Relaxed surfaces of Ga12O17 (P-1)

Miller indices refer to the conventional cell with roughly a = 6.4 Å, b = 17.9 Å, c = 5.8 Å, alpha = 90.0°, beta = 103.1°, gamma = 76.4°. A slab's termination, or an adsorbate's site, needn't be the most stable one. Unless it was free, the lattice is the bulk crystal's, which may come from another functional.

A (100) slab with H2O added as an adsorbate (Ga48H2O69), relaxed in r2SCAN with the first 35 atoms held:
119
Lattice="5.7906 0 0 0.0169 17.9005 0 0 0 24.2528" pbc="T T F"
O 1.671 14.96 5.73
O 1.657 2.959 5.841
O 1.669 8.964 5.847
O 1.668 11.967 5.793
O 4.171 11.968 5.812
O 4.165 14.962 5.753
Ga 2.916 16.423 5.783
O 1.669 17.878 5.769
O 4.167 17.879 5.788
O 4.162 2.955 5.867
O 1.667 5.958 5.867
O 4.171 5.957 5.885
O 4.174 8.966 5.868
Ga 2.915 13.456 6.047
Ga 2.901 1.472 6.104
Ga 2.912 4.457 6.141
Ga 2.918 7.463 6.137
Ga 2.918 10.468 6.107
Ga 0.021 2.892 6.723
Ga 0.028 5.944 6.749
Ga 0.031 8.984 6.732
Ga 0.029 12.029 6.667
Ga 0.029 15.187 6.685
Ga 0.026 17.65 6.728
O 0.027 1.34 7.742
O 0.042 13.584 7.679
O 0.04 4.416 7.8
O 0.043 7.47 7.805
O 0.044 10.522 7.767
O 2.895 13.574 7.939
O 2.865 1.365 7.997
O 2.894 4.419 8.038
O 2.899 7.472 8.034
O 2.894 10.521 8.003
Ga 2.931 15.225 8.765
Ga 2.887 17.648 8.891
Ga 2.928 2.876 9.041
Ga 2.933 9.007 9.037
Ga 2.919 12.07 8.998
Ga 2.926 5.946 9.052
Ga 5.741 13.488 9.617
Ga 5.762 1.433 9.702
Ga 5.763 10.508 9.722
O 4.523 14.985 9.748
Ga 5.749 4.445 9.753
Ga 5.748 7.476 9.756
O 4.544 12.018 9.825
O 1.319 14.987 9.829
O 4.501 17.871 9.819
O 4.549 2.921 9.873
O 4.544 5.958 9.894
O 4.55 9.002 9.881
O 1.318 12.042 9.919
O 1.302 17.822 9.939
O 1.321 2.919 9.966
O 1.316 5.957 9.969
O 1.324 9 9.959
Ga 5.686 16.439 10.004
Ga 1.602 14.908 11.731
O 0.165 1.404 11.816
O 0.153 4.445 11.808
O 0.158 7.483 11.801
O 0.164 10.537 11.779
O 0.196 13.527 11.799
O 2.729 1.429 11.91
O 2.729 4.453 11.891
O 2.731 7.482 11.878
O 2.724 10.527 11.862
O 2.788 13.477 11.918
O 0.178 16.36 11.908
Ga 1.513 2.942 12.022
Ga 1.517 5.968 12.011
Ga 1.522 9.001 11.999
Ga 1.51 12.015 12.036
O 2.765 16.362 11.988
Ga 1.548 17.861 12.117
Ga 4.354 1.378 12.735
Ga 4.344 7.48 12.741
Ga 4.345 10.571 12.693
Ga 4.342 4.461 12.755
Ga 4.402 13.699 12.846
Ga 4.357 16.123 12.971
O 4.38 2.916 13.743
O 4.379 9.037 13.708
O 4.404 12.082 13.742
O 4.378 5.975 13.797
O 4.392 17.774 13.798
O 1.439 9.047 13.939
O 1.435 2.91 13.972
O 1.433 5.977 13.961
O 1.452 12.113 13.996
O 1.456 17.76 14.056
Ga 1.45 4.446 15.008
Ga 1.451 7.52 14.99
Ga 1.455 10.565 15.02
Ga 1.469 13.699 15.011
Ga 1.468 16.159 15.047
Ga 1.449 1.408 15.075
Ga 4.351 2.957 15.629
Ga 4.354 9.011 15.595
Ga 4.367 11.983 15.635
Ga 4.32 5.986 15.748
Ga 4.371 17.881 15.689
O 3.096 1.462 15.935
O 3.088 4.443 15.884
O 5.624 4.431 15.926
O 3.088 7.528 15.865
O 5.624 7.539 15.905
O 3.103 10.508 15.881
O 5.613 10.505 15.908
O 5.604 1.46 15.955
O 3.118 13.472 15.954
O 5.618 13.472 15.972
Ga 4.371 14.924 15.952
O 3.121 16.381 15.984
O 5.617 16.382 16.006
H 5.171 5.225 17.913
O 4.582 5.995 17.877
H 5.167 6.768 17.914

A (100) slab with H2O added as an adsorbate (Ga48H2O69), relaxed in r2SCAN with the first 35 atoms held:
119
Lattice="5.7906 0 0 0.0169 17.9005 0 0 0 24.2528" pbc="T T F"
O 1.671 14.96 5.73
O 1.657 2.959 5.841
O 1.669 8.964 5.847
O 1.668 11.967 5.793
O 4.171 11.968 5.812
O 4.165 14.962 5.753
Ga 2.916 16.423 5.783
O 1.669 17.878 5.769
O 4.167 17.879 5.788
O 4.162 2.955 5.867
O 1.667 5.958 5.867
O 4.171 5.957 5.885
O 4.174 8.966 5.868
Ga 2.915 13.456 6.047
Ga 2.901 1.472 6.104
Ga 2.912 4.457 6.141
Ga 2.918 7.463 6.137
Ga 2.918 10.468 6.107
Ga 0.021 2.892 6.723
Ga 0.028 5.944 6.749
Ga 0.031 8.984 6.732
Ga 0.029 12.029 6.667
Ga 0.029 15.187 6.685
Ga 0.026 17.65 6.728
O 0.027 1.34 7.742
O 0.042 13.584 7.679
O 0.04 4.416 7.8
O 0.043 7.47 7.805
O 0.044 10.522 7.767
O 2.895 13.574 7.939
O 2.865 1.365 7.997
O 2.894 4.419 8.038
O 2.899 7.472 8.034
O 2.894 10.521 8.003
Ga 2.931 15.225 8.765
Ga 2.886 17.65 8.895
Ga 2.924 2.876 9.042
Ga 2.933 9.007 9.037
Ga 2.919 12.07 8.998
Ga 2.931 5.946 9.051
Ga 5.741 13.489 9.617
Ga 5.758 1.435 9.707
Ga 5.753 7.478 9.749
Ga 5.762 10.51 9.721
O 4.523 14.987 9.748
Ga 5.749 4.44 9.754
O 4.543 12.019 9.825
O 1.319 14.989 9.83
O 4.503 17.871 9.818
O 4.546 2.92 9.873
O 4.548 5.958 9.894
O 4.549 9.002 9.882
O 1.317 12.044 9.92
O 1.318 2.911 9.968
O 1.319 5.948 9.967
O 1.321 9.009 9.95
Ga 5.687 16.441 10.009
O 1.304 17.83 9.953
Ga 1.603 14.909 11.733
O 0.159 1.413 11.842
O 0.153 4.431 11.81
O 0.166 7.491 11.78
O 2.726 7.49 11.842
O 0.163 10.537 11.781
O 0.197 13.526 11.801
O 2.737 1.438 11.944
O 2.729 4.438 11.89
O 2.724 10.527 11.864
O 2.788 13.477 11.921
O 0.179 16.36 11.91
Ga 1.509 2.938 12.037
Ga 1.523 5.965 11.997
Ga 1.519 9.005 11.994
Ga 1.51 12.016 12.037
O 2.766 16.363 11.985
Ga 1.552 17.865 12.121
Ga 4.342 7.501 12.684
Ga 4.344 10.572 12.698
Ga 4.357 1.402 12.794
Ga 4.342 4.42 12.757
Ga 4.402 13.699 12.85
Ga 4.357 16.124 12.968
O 4.372 5.985 13.713
O 4.377 9.028 13.702
O 4.406 12.081 13.745
O 4.373 2.928 13.83
O 4.391 17.766 13.807
O 1.438 5.991 13.935
O 1.442 9.036 13.94
O 1.439 2.925 13.999
O 1.454 12.106 13.997
O 1.456 17.749 14.056
Ga 1.453 4.478 15.008
Ga 1.456 7.513 14.995
Ga 1.461 10.557 15.018
Ga 1.473 13.691 15.014
Ga 1.452 1.4 15.071
Ga 1.472 16.151 15.051
Ga 4.358 6.005 15.6
Ga 4.361 8.998 15.598
Ga 4.371 11.972 15.638
Ga 4.376 17.869 15.69
Ga 4.388 2.984 15.783
O 3.081 4.531 15.902
O 5.617 4.522 15.907
O 3.101 7.507 15.865
O 5.609 7.505 15.882
O 3.108 10.494 15.877
O 5.617 10.49 15.902
O 3.079 1.428 15.963
O 5.615 1.44 15.959
O 3.121 13.459 15.958
O 5.622 13.459 15.977
Ga 4.375 14.911 15.956
O 3.124 16.365 15.991
O 5.622 16.368 16.012
H 3.483 2.24 17.921
O 4.096 2.991 17.913
H 3.525 3.772 17.966

A (100) slab with H2O added as an adsorbate (Ga48H2O69), relaxed in r2SCAN with the first 35 atoms held:
119
Lattice="5.7906 0 0 0.0169 17.9005 0 0 0 24.2528" pbc="T T F"
O 1.671 14.96 5.73
O 1.657 2.959 5.841
O 1.669 8.964 5.847
O 1.668 11.967 5.793
O 4.171 11.968 5.812
O 4.165 14.962 5.753
Ga 2.916 16.423 5.783
O 1.669 17.878 5.769
O 4.167 17.879 5.788
O 4.162 2.955 5.867
O 1.667 5.958 5.867
O 4.171 5.957 5.885
O 4.174 8.966 5.868
Ga 2.915 13.456 6.047
Ga 2.901 1.472 6.104
Ga 2.912 4.457 6.141
Ga 2.918 7.463 6.137
Ga 2.918 10.468 6.107
Ga 0.021 2.892 6.723
Ga 0.028 5.944 6.749
Ga 0.031 8.984 6.732
Ga 0.029 12.029 6.667
Ga 0.029 15.187 6.685
Ga 0.026 17.65 6.728
O 0.027 1.34 7.742
O 0.042 13.584 7.679
O 0.04 4.416 7.8
O 0.043 7.47 7.805
O 0.044 10.522 7.767
O 2.895 13.574 7.939
O 2.865 1.365 7.997
O 2.894 4.419 8.038
O 2.899 7.472 8.034
O 2.894 10.521 8.003
Ga 2.931 15.225 8.765
Ga 2.872 17.649 8.896
Ga 2.917 2.875 9.041
Ga 2.94 9.008 9.037
Ga 2.926 12.07 8.998
Ga 2.928 5.946 9.051
Ga 5.746 13.488 9.62
Ga 5.749 1.425 9.701
Ga 5.745 4.439 9.746
Ga 5.755 7.481 9.75
Ga 5.773 10.513 9.726
O 4.55 12.019 9.827
O 1.32 14.984 9.833
O 4.523 14.984 9.753
O 4.483 17.871 9.827
O 4.538 2.917 9.877
O 4.544 5.96 9.896
O 4.557 9.006 9.884
O 1.327 12.043 9.925
O 1.283 17.819 9.934
O 1.308 2.903 9.964
O 1.313 5.956 9.959
O 1.331 9.016 9.96
Ga 5.674 16.443 10.023
Ga 1.615 14.9 11.723
O 0.137 1.393 11.838
O 0.146 4.436 11.789
O 0.168 7.493 11.783
O 2.725 7.488 11.844
O 0.18 10.543 11.8
O 0.218 13.522 11.815
O 2.692 1.413 11.942
O 2.706 4.437 11.861
O 2.745 10.538 11.894
O 0.168 16.367 11.921
Ga 1.486 2.931 12.025
Ga 1.514 5.967 11.992
Ga 1.533 9.012 12.004
O 2.807 13.474 11.953
O 2.744 16.361 12.02
Ga 1.528 12.023 12.056
Ga 1.517 17.843 12.164
Ga 4.324 4.436 12.7
Ga 4.342 7.5 12.686
Ga 4.366 10.585 12.729
Ga 4.324 1.368 12.754
Ga 4.427 13.721 12.888
Ga 4.347 16.109 13.003
O 4.347 2.925 13.74
O 4.361 5.972 13.704
O 4.381 9.023 13.706
O 4.49 12.094 13.791
O 4.323 17.768 13.828
O 1.429 5.976 13.934
O 1.461 9.034 13.949
O 1.397 2.923 13.979
O 1.523 12.12 14.032
O 1.39 17.737 14.111
Ga 1.424 4.464 15.008
Ga 1.447 7.5 14.992
Ga 1.484 10.552 15.04
Ga 1.386 1.422 15.086
Ga 1.63 13.685 15.067
Ga 1.349 16.171 15.172
Ga 4.313 2.998 15.634
Ga 4.34 5.98 15.601
Ga 4.364 8.96 15.601
Ga 4.254 0.036 15.708
Ga 4.447 11.925 15.674
O 3.034 1.526 15.934
O 3.07 4.496 15.875
O 5.579 4.481 15.896
O 3.093 7.488 15.86
O 5.603 7.46 15.875
O 5.635 10.397 15.896
O 3.133 10.502 15.897
O 3.349 13.534 15.914
O 5.541 1.492 15.962
O 5.462 16.409 16.031
O 0.219 13.04 16.244
O 2.921 16.54 16.207
Ga 4.119 15.144 16.571
H 0.069 13.465 17.117
O 4.736 14.52 18.16
H 5.199 15.193 18.666

A (100) slab with NH3 added as an adsorbate (Ga48H3NO68), relaxed in r2SCAN with the first 35 atoms held:
120
Lattice="5.7906 0 0 0.0169 17.9005 0 0 0 24.2528" pbc="T T F"
O 1.671 14.96 5.73
O 1.657 2.959 5.841
O 1.669 8.964 5.847
O 1.668 11.967 5.793
O 4.171 11.968 5.812
O 4.165 14.962 5.753
Ga 2.916 16.423 5.783
O 1.669 17.878 5.769
O 4.167 17.879 5.788
O 4.162 2.955 5.867
O 1.667 5.958 5.867
O 4.171 5.957 5.885
O 4.174 8.966 5.868
Ga 2.915 13.456 6.047
Ga 2.901 1.472 6.104
Ga 2.912 4.457 6.141
Ga 2.918 7.463 6.137
Ga 2.918 10.468 6.107
Ga 0.021 2.892 6.723
Ga 0.028 5.944 6.749
Ga 0.031 8.984 6.732
Ga 0.029 12.029 6.667
Ga 0.029 15.187 6.685
Ga 0.026 17.65 6.728
O 0.027 1.34 7.742
O 0.042 13.584 7.679
O 0.04 4.416 7.8
O 0.043 7.47 7.805
O 0.044 10.522 7.767
O 2.895 13.574 7.939
O 2.865 1.365 7.997
O 2.894 4.419 8.038
O 2.899 7.472 8.034
O 2.894 10.521 8.003
Ga 2.931 15.225 8.765
Ga 2.882 17.65 8.897
Ga 2.929 2.875 9.041
Ga 2.934 9.007 9.037
Ga 2.924 12.07 8.998
Ga 2.931 5.946 9.051
Ga 5.747 13.494 9.621
Ga 5.758 1.428 9.709
Ga 5.754 4.441 9.744
Ga 5.753 7.478 9.746
Ga 5.763 10.51 9.72
O 4.525 14.987 9.75
O 4.548 12.022 9.825
O 1.324 14.992 9.85
O 4.499 17.869 9.821
O 4.551 2.921 9.872
O 4.547 5.958 9.895
O 1.321 9.008 9.947
O 4.55 9.003 9.881
O 1.322 12.048 9.924
O 1.321 2.902 9.964
O 1.316 5.957 9.955
Ga 5.68 16.439 10.036
O 1.301 17.82 9.956
O 0.159 1.401 11.839
O 0.163 4.441 11.783
O 2.725 4.447 11.848
O 0.166 7.49 11.778
O 2.726 7.488 11.839
O 0.166 10.534 11.775
O 0.198 13.532 11.81
Ga 1.607 14.914 11.758
O 2.741 1.425 11.941
O 2.727 10.523 11.854
O 2.795 13.482 11.93
O 0.171 16.365 11.939
Ga 1.515 2.935 12.017
Ga 1.521 5.967 11.988
Ga 1.521 9.004 11.989
Ga 1.516 12.014 12.032
O 2.774 16.365 12.031
Ga 1.551 17.866 12.138
Ga 4.341 4.441 12.69
Ga 4.342 7.499 12.683
Ga 4.346 10.567 12.689
Ga 4.359 1.356 12.799
Ga 4.407 13.701 12.857
Ga 4.359 16.151 13.043
O 4.38 2.94 13.739
O 4.373 5.974 13.702
O 4.378 9.026 13.699
O 4.407 12.072 13.737
O 1.44 5.981 13.932
O 1.443 9.027 13.935
O 4.395 17.785 13.902
O 1.439 2.945 13.964
O 1.457 12.085 13.984
O 1.458 17.772 14.072
Ga 1.451 4.472 15.009
Ga 1.454 7.504 14.988
Ga 1.462 10.546 15.015
Ga 1.473 13.68 14.985
Ga 1.473 16.145 15.025
Ga 1.456 1.438 15.061
Ga 4.354 2.997 15.621
Ga 4.354 5.991 15.597
Ga 4.361 8.987 15.593
Ga 4.372 11.959 15.627
O 3.084 1.53 15.944
O 3.096 4.498 15.883
O 5.606 4.5 15.904
O 3.1 7.492 15.858
O 5.608 7.491 15.876
O 3.108 10.481 15.878
O 5.618 10.476 15.902
O 3.119 13.443 15.934
Ga 4.375 14.897 15.868
Ga 4.373 17.894 15.875
O 5.627 1.534 15.962
O 5.626 13.442 15.953
O 3.108 16.334 15.979
O 5.642 16.333 16.005
N 4.35 0.028 18.003
H 4.785 0.891 18.307
H 4.899 17.15 18.371
H 3.423 17.89 18.364

A (100) slab with NH3 added as an adsorbate (Ga48H3NO68), relaxed in r2SCAN with the first 35 atoms held:
120
Lattice="5.7906 0 0 0.0169 17.9005 0 0 0 24.2528" pbc="T T F"
O 1.671 14.96 5.73
O 1.657 2.959 5.841
O 1.669 8.964 5.847
O 1.668 11.967 5.793
O 4.171 11.968 5.812
O 4.165 14.962 5.753
Ga 2.916 16.423 5.783
O 1.669 17.878 5.769
O 4.167 17.879 5.788
O 4.162 2.955 5.867
O 1.667 5.958 5.867
O 4.171 5.957 5.885
O 4.174 8.966 5.868
Ga 2.915 13.456 6.047
Ga 2.901 1.472 6.104
Ga 2.912 4.457 6.141
Ga 2.918 7.463 6.137
Ga 2.918 10.468 6.107
Ga 0.021 2.892 6.723
Ga 0.028 5.944 6.749
Ga 0.031 8.984 6.732
Ga 0.029 12.029 6.667
Ga 0.029 15.187 6.685
Ga 0.026 17.65 6.728
O 0.027 1.34 7.742
O 0.042 13.584 7.679
O 0.04 4.416 7.8
O 0.043 7.47 7.805
O 0.044 10.522 7.767
O 2.895 13.574 7.939
O 2.865 1.365 7.997
O 2.894 4.419 8.038
O 2.899 7.472 8.034
O 2.894 10.521 8.003
Ga 2.931 15.225 8.765
Ga 2.887 17.647 8.889
Ga 2.928 2.876 9.04
Ga 2.927 9.007 9.038
Ga 2.919 12.069 8.997
Ga 2.93 5.947 9.051
Ga 5.742 13.487 9.619
Ga 5.761 1.432 9.699
Ga 5.753 4.444 9.745
Ga 5.757 10.506 9.73
O 4.523 14.985 9.748
Ga 5.746 7.482 9.758
O 4.545 12.019 9.823
O 1.319 14.987 9.827
O 4.501 17.87 9.817
O 4.548 2.92 9.873
O 4.548 5.957 9.894
O 4.546 9.003 9.88
O 1.321 12.034 9.929
O 1.302 17.82 9.938
O 1.318 2.912 9.955
O 1.319 5.968 9.967
O 1.32 9.009 9.962
Ga 5.686 16.438 10.005
Ga 1.603 14.908 11.73
O 0.164 1.405 11.814
O 0.162 4.437 11.784
O 0.156 7.499 11.803
O 0.156 10.528 11.804
O 0.198 13.528 11.792
O 2.729 1.43 11.908
O 2.724 4.445 11.851
O 2.735 7.498 11.88
O 2.733 10.518 11.901
O 2.79 13.478 11.909
O 0.179 16.362 11.908
Ga 1.511 2.94 12.014
Ga 1.526 5.974 11.993
Ga 1.518 9.005 12.013
Ga 1.517 12.01 12.037
O 2.766 16.362 11.989
Ga 1.548 17.861 12.113
Ga 4.353 1.378 12.736
Ga 4.34 4.441 12.693
Ga 4.345 7.527 12.754
Ga 4.349 10.54 12.763
Ga 4.403 13.696 12.833
Ga 4.358 16.123 12.973
O 4.376 2.926 13.733
O 4.373 5.962 13.713
O 4.406 12.092 13.747
O 4.378 9.025 13.815
O 4.393 17.776 13.798
O 1.436 5.959 13.929
O 1.437 2.921 13.97
O 1.439 9.032 13.964
O 1.452 12.126 13.988
O 1.457 17.77 14.053
Ga 1.449 4.454 15.01
Ga 1.452 7.486 14.982
Ga 1.461 10.576 15.011
Ga 1.472 13.706 15.009
Ga 1.47 16.174 15.048
Ga 1.453 1.419 15.07
Ga 4.353 2.972 15.627
Ga 4.353 5.965 15.596
Ga 4.372 11.996 15.627
Ga 4.374 17.895 15.688
Ga 4.361 8.994 15.795
O 3.099 1.477 15.932
O 5.606 1.478 15.95
O 3.094 4.463 15.884
O 5.605 4.464 15.904
O 3.077 7.434 15.88
O 5.628 7.434 15.899
O 3.089 10.547 15.897
O 5.637 10.543 15.923
Ga 4.373 14.94 15.944
O 3.121 13.488 15.958
O 5.622 13.489 15.977
O 3.122 16.398 15.989
O 5.621 16.4 16.011
N 4.313 8.947 17.903
H 3.52 8.374 18.164
H 5.16 8.516 18.254
H 4.211 9.871 18.302

A (100) slab with NH3 added as an adsorbate (Ga48H3NO68), relaxed in r2SCAN with the first 35 atoms held:
120
Lattice="5.7906 0 0 0.0169 17.9005 0 0 0 24.2528" pbc="T T F"
O 1.671 14.96 5.73
O 1.657 2.959 5.841
O 1.669 8.964 5.847
O 1.668 11.967 5.793
O 4.171 11.968 5.812
O 4.165 14.962 5.753
Ga 2.916 16.423 5.783
O 1.669 17.878 5.769
O 4.167 17.879 5.788
O 4.162 2.955 5.867
O 1.667 5.958 5.867
O 4.171 5.957 5.885
O 4.174 8.966 5.868
Ga 2.915 13.456 6.047
Ga 2.901 1.472 6.104
Ga 2.912 4.457 6.141
Ga 2.918 7.463 6.137
Ga 2.918 10.468 6.107
Ga 0.021 2.892 6.723
Ga 0.028 5.944 6.749
Ga 0.031 8.984 6.732
Ga 0.029 12.029 6.667
Ga 0.029 15.187 6.685
Ga 0.026 17.65 6.728
O 0.027 1.34 7.742
O 0.042 13.584 7.679
O 0.04 4.416 7.8
O 0.043 7.47 7.805
O 0.044 10.522 7.767
O 2.895 13.574 7.939
O 2.865 1.365 7.997
O 2.894 4.419 8.038
O 2.899 7.472 8.034
O 2.894 10.521 8.003
Ga 2.931 15.225 8.765
Ga 2.87 17.649 8.895
Ga 2.916 2.875 9.042
Ga 2.939 9.008 9.037
Ga 2.925 12.07 8.999
Ga 2.927 5.946 9.051
Ga 5.746 13.489 9.62
Ga 5.748 1.425 9.702
Ga 5.744 4.439 9.745
Ga 5.754 7.481 9.75
Ga 5.772 10.515 9.726
O 4.55 12.019 9.828
O 1.319 14.985 9.833
O 4.522 14.984 9.753
O 4.481 17.872 9.828
O 4.537 2.918 9.878
O 4.543 5.96 9.897
O 4.556 9.007 9.884
O 1.326 12.043 9.926
O 1.282 17.82 9.934
O 1.307 2.904 9.964
O 1.312 5.956 9.959
O 1.33 9.017 9.96
Ga 5.672 16.444 10.022
Ga 1.612 14.901 11.724
O 0.133 1.395 11.836
O 0.144 4.438 11.789
O 0.167 7.495 11.784
O 2.724 7.49 11.844
O 0.179 10.545 11.801
O 0.215 13.523 11.817
O 2.687 1.414 11.942
O 2.703 4.438 11.861
O 2.744 10.54 11.895
O 0.164 16.368 11.921
Ga 1.483 2.932 12.025
Ga 1.512 5.97 11.992
Ga 1.532 9.014 12.004
O 2.805 13.476 11.953
O 2.739 16.363 12.022
Ga 1.526 12.025 12.059
Ga 1.512 17.843 12.165
Ga 4.322 4.439 12.699
Ga 4.341 7.503 12.685
Ga 4.365 10.588 12.73
Ga 4.32 1.37 12.752
Ga 4.423 13.725 12.89
Ga 4.342 16.11 13.003
O 4.343 2.927 13.739
O 4.359 5.975 13.704
O 4.38 9.025 13.707
O 4.486 12.097 13.793
O 4.316 17.77 13.827
O 1.427 5.978 13.934
O 1.392 2.926 13.978
O 1.463 9.035 13.95
O 1.521 12.121 14.035
O 1.377 17.737 14.112
Ga 1.421 4.466 15.008
Ga 1.446 7.502 14.992
Ga 1.487 10.553 15.042
Ga 1.379 1.423 15.084
Ga 1.621 13.681 15.082
Ga 1.329 16.169 15.176
Ga 4.308 3.002 15.632
Ga 4.339 5.983 15.6
Ga 4.365 8.963 15.601
Ga 4.243 0.04 15.705
Ga 4.454 11.934 15.674
O 3.027 1.531 15.933
O 3.067 4.499 15.876
O 5.577 4.483 15.897
O 3.092 7.491 15.863
O 5.602 7.461 15.877
O 5.637 10.396 15.898
O 3.136 10.507 15.903
O 3.34 13.534 15.933
O 5.534 1.495 15.963
O 5.443 16.41 16.04
O 2.9 16.551 16.205
O 0.229 13.027 16.263
Ga 4.092 15.164 16.614
H 0.043 13.502 17.117
N 4.806 14.542 18.22
H 4.17 14.005 18.797
H 5.23 15.252 18.803

A (100) slab with NH3 added as an adsorbate (Ga48H3NO68), relaxed in r2SCAN with the first 35 atoms held:
120
Lattice="5.7906 0 0 0.0169 17.9005 0 0 0 24.2528" pbc="T T F"
O 1.671 14.96 5.73
O 1.657 2.959 5.841
O 1.669 8.964 5.847
O 1.668 11.967 5.793
O 4.171 11.968 5.812
O 4.165 14.962 5.753
Ga 2.916 16.423 5.783
O 1.669 17.878 5.769
O 4.167 17.879 5.788
O 4.162 2.955 5.867
O 1.667 5.958 5.867
O 4.171 5.957 5.885
O 4.174 8.966 5.868
Ga 2.915 13.456 6.047
Ga 2.901 1.472 6.104
Ga 2.912 4.457 6.141
Ga 2.918 7.463 6.137
Ga 2.918 10.468 6.107
Ga 0.021 2.892 6.723
Ga 0.028 5.944 6.749
Ga 0.031 8.984 6.732
Ga 0.029 12.029 6.667
Ga 0.029 15.187 6.685
Ga 0.026 17.65 6.728
O 0.027 1.34 7.742
O 0.042 13.584 7.679
O 0.04 4.416 7.8
O 0.043 7.47 7.805
O 0.044 10.522 7.767
O 2.895 13.574 7.939
O 2.865 1.365 7.997
O 2.894 4.419 8.038
O 2.899 7.472 8.034
O 2.894 10.521 8.003
Ga 2.931 15.225 8.765
Ga 2.884 17.649 8.895
Ga 2.927 2.875 9.041
Ga 2.933 9.008 9.037
Ga 2.918 12.071 8.999
Ga 2.93 5.946 9.051
Ga 5.742 13.488 9.621
Ga 5.761 1.43 9.701
Ga 5.753 4.441 9.747
Ga 5.753 7.48 9.75
Ga 5.763 10.512 9.723
O 4.524 14.987 9.748
O 4.543 12.018 9.826
O 1.32 14.987 9.831
O 4.498 17.873 9.824
O 4.548 2.921 9.876
O 4.546 5.958 9.897
O 4.549 9.003 9.884
O 1.316 12.039 9.921
O 1.298 17.825 9.939
O 1.319 2.911 9.964
O 1.317 5.957 9.964
O 1.322 9.009 9.957
Ga 5.684 16.442 10.015
Ga 1.606 14.907 11.733
O 0.162 1.403 11.831
O 0.158 4.438 11.797
O 0.163 7.49 11.789
O 0.161 10.537 11.791
O 0.199 13.523 11.801
O 2.724 1.425 11.931
O 2.719 4.443 11.872
O 2.721 7.49 11.858
O 2.719 10.53 11.882
O 2.788 13.473 11.924
O 0.18 16.366 11.914
Ga 1.506 2.934 12.027
Ga 1.517 5.968 12
Ga 1.516 9.008 12.003
O 2.763 16.365 11.998
Ga 1.508 12.022 12.05
Ga 1.543 17.853 12.139
Ga 4.338 4.438 12.711
Ga 4.34 7.503 12.697
Ga 4.343 10.579 12.709
Ga 4.351 1.37 12.752
Ga 4.402 13.712 12.859
Ga 4.356 16.109 12.987
O 4.375 2.923 13.747
O 4.371 5.974 13.716
O 4.375 9.031 13.712
O 4.406 12.09 13.755
O 4.392 17.765 13.814
O 1.436 5.977 13.948
O 1.434 2.924 13.987
O 1.438 9.034 13.953
O 1.451 12.116 14.016
O 1.454 17.758 14.081
Ga 1.448 4.462 15.018
Ga 1.451 7.505 15
Ga 1.458 10.56 15.026
Ga 1.45 1.416 15.084
Ga 1.469 13.697 15.052
Ga 1.467 16.162 15.094
Ga 4.352 2.977 15.639
Ga 4.351 5.985 15.609
Ga 4.357 8.994 15.604
Ga 4.368 11.987 15.641
Ga 4.372 17.88 15.698
O 3.098 1.481 15.946
O 3.095 4.482 15.888
O 5.601 4.484 15.908
O 3.098 7.491 15.87
O 5.603 7.489 15.889
O 3.106 10.491 15.891
O 5.613 10.487 15.916
O 5.602 1.482 15.966
O 3.105 13.447 16.018
O 5.631 13.446 16.037
O 3.109 16.406 16.051
O 5.629 16.408 16.072
Ga 4.367 14.923 16.256
N 4.364 14.873 18.318
H 5.132 14.289 18.63
H 3.496 14.471 18.653
H 4.473 15.803 18.706
